Relaxed crystal structures

W3OsAl2Si6 (P4/mmm), relaxed in r2SCAN:
{"group": "P4/mmm", "cell": {"a": 3.206, "c": 15.799}, "sites": [["Os", "1a", 0, 0, 0], ["W", "1b", 0, 0, 0.5], ["W", "2h", 0.5, 0.5, 0.2526], ["Al", "2h", 0.5, 0.5, 0.0842], ["Si", "2g", 0, 0, 0.1706], ["Si", "2g", 0, 0, 0.3346], ["Si", "2h", 0.5, 0.5, 0.418]]}

Cr2TcAlSi5 (I4mm), relaxed in r2SCAN:
{"group": "I4mm", "cell": {"a": 3.089, "c": 23.056}, "sites": [["Tc", "2a", 0, 0, 0], ["Cr", "2a", 0, 0, 0.3383], ["Cr", "2a", 0, 0, 0.6766], ["Al", "2a", 0, 0, 0.5629], ["Si", "2a", 0, 0, 0.1239], ["Si", "2a", 0, 0, 0.229], ["Si", "2a", 0, 0, 0.4477], ["Si", "2a", 0, 0, 0.7845], ["Si", "2a", 0, 0, 0.8894]]}

V5Al (P-3m1), relaxed in r2SCAN:
{"group": "P-3m1", "cell": {"a": 4.28, "c": 5.277}, "sites": [["Al", "1a", 0, 0, 0], ["V", "1b", 0, 0, 0.5], ["V", "2d", "1/3", "2/3", 0.1937], ["V", "2d", "1/3", "2/3", 0.683]]}
